Computed properties of Sc4S3O4 (Amm2)

Sc4S3O4 was modelled from Y4S3O4 (Amm2; itself a constructed crystal) by replacing Y by Sc.

How was it computed?
The geometry is from r2SCAN (our DFT code, 500 eV cutoff) under symmetry constraints. Single-point runs followed with the hybrid HSE06 (our DFT code). Values from PBEsol (our DFT code) follow a separate relaxation.

Computing times, on virtual CPUs of a shared AMD EPYC server
Method | k-points | One run
r2SCAN (our DFT code) | 3×7×7 | 60 s on 1 CPU
PBEsol (our DFT code) | 3×7×7 | 30 s on 1 CPU
SCAN+rVV10 (VASP) | 3×7×7 | not given
RS-DDH (our DFT code) | 2×4×4 | 58 s on 1 CPU
HSE06 (our DFT code) | 2×4×4 | 67 s on 1 CPU
One run is the wall time to compute the 11-atom cell from scratch, at fixed geometry with those k-points, plus any analysis of its bands, orbitals and charges, which differs between methods. One run of RS-DDH (our DFT code) leaves out the run for its permittivity. Semilocal runs correct the energies, forces and stresses of HSE06 (our DFT code) for a coarse k-mesh, and a single run's time leaves them out.

The formation energy's elemental references include the S8 molecule. The HSE06 k-mesh is coarse, which can put its gap about 0.05 eV off.

Where are the atoms?
The crystal is orthorhombic (Amm2). Its primitive cell in JSON:
{"lattice_angstrom": [[7.8167, 0.0, 0.0], [0.0, 1.7574, 5.6643], [0.0, -1.7574, 5.6643]], "species": ["O", "O", "O", "O", "S", "S", "S", "Sc", "Sc", "Sc", "Sc"], "fractional": [[0.0, 0.5985, 0.5985], [0.5, 0.6186, 0.6186], [0.246, 0.0819, 0.0819], [0.754, 0.0819, 0.0819], [0.0, 0.3252, 0.3252], [0.3634, 0.3484, 0.3484], [0.6366, 0.3484, 0.3484], [0.0, 0.0056, 0.0056], [0.5, 0.0181, 0.0181], [0.2386, 0.6821, 0.6821], [0.7614, 0.6821, 0.6821]]}

What is known of its stability?
At 0 K, r2SCAN finds no imaginary vibration at the zone centre.

What does the calculation predict?
Property | Method and value
Band gap (eV) | r2SCAN gives 1.90, HSE06 gives 2.59, PBEsol gives 1.49
Formation energy (eV/atom) | r2SCAN gives −3.008, PBEsol gives −2.821
Volume per atom (Å³) | r2SCAN gives 14.15, PBEsol gives 13.80
Mean static permittivity | r2SCAN gives 27.4, PBEsol gives 27.3

In r2SCAN the gap is direct; the valence edge is mainly S p; the conduction edge is mainly S p and Sc d.